Relaxed point defects in AgInSeS (Cc)

Each is one defect in a periodic cell, named by the atoms that it adds and removes. Nearby atoms may have rearranged, and its site needn't be the most stable one. Unless it was free, the lattice is the bulk crystal's, which may come from another functional.

One Ag vacancy (Ag15In16S16Se16), relaxed in r2SCAN+rVV10:
63
Lattice="-8.4544 -8.4831 0.0638 -8.4544 8.4831 0.0638 25.1793 0 -11.6903" pbc="T T T"
Ag 20.945 -3.012 -11.656
In 16.83 -3.27 -11.588
In 16.821 5.348 -11.585
S 16.731 -5.362 -10.3
Se 8.439 -0.87 -10.305
Se 12.605 -5.277 -10.173
Se 16.855 -1.05 -10.227
Se 12.601 3.2 -10.165
S 16.781 3.294 -10.162
S 12.567 -0.976 -10.121
S 12.587 7.513 -10.119
Ag 6.344 -1.234 -8.776
Ag 10.315 2.978 -8.801
Ag 10.424 -5.494 -8.704
Ag 14.673 -1.253 -8.743
In 10.483 -1.043 -8.743
In 6.35 3.195 -8.714
In 14.751 3.212 -8.725
In 10.547 7.426 -8.704
Se 6.328 -7.452 -7.259
Se 10.54 -3.205 -7.297
Se 6.316 1.025 -7.274
S 10.491 0.973 -7.255
Se 10.553 5.236 -7.312
S 6.26 -3.234 -7.222
S 2.032 0.956 -7.168
S 6.266 5.192 -7.205
Ag 4.128 -7.232 -5.794
In 4.235 -3.19 -5.768
Ag -0.079 -2.983 -5.764
Ag 8.358 -3.007 -5.812
In 8.462 1.05 -5.822
Ag 4.145 1.229 -5.786
In 4.233 5.279 -5.767
In 0.009 1.038 -5.715
Se 0.036 -5.266 -4.337
Se -4.184 -1.023 -4.301
S -0.023 -0.978 -4.26
Se 4.218 -1.027 -4.335
S 8.415 -0.961 -4.346
Se 0.027 3.215 -4.317
S 4.176 3.259 -4.301
S -4.231 3.275 -4.235
Ag -2.157 -5.48 -2.869
Ag -6.381 -1.216 -2.837
Ag 2.063 -1.053 -2.758
In -2.054 -0.998 -2.797
Ag -2.148 2.903 -2.798
In 2.164 3.15 -2.821
In -6.273 3.217 -2.805
In -2.068 7.433 -2.841
Se -2.038 5.255 -1.453
S -6.334 -3.251 -1.37
Se -2.041 -3.218 -1.443
Se -6.245 1.044 -1.395
S -6.341 5.249 -1.374
S -1.959 0.938 -1.278
S -10.575 0.97 -1.32
Se -6.451 -7.372 -1.2
In -4.05 1.042 0.015
Ag -12.687 -3.009 0.081
In -12.639 1.031 0.08
Ag -8.457 1.247 0.059
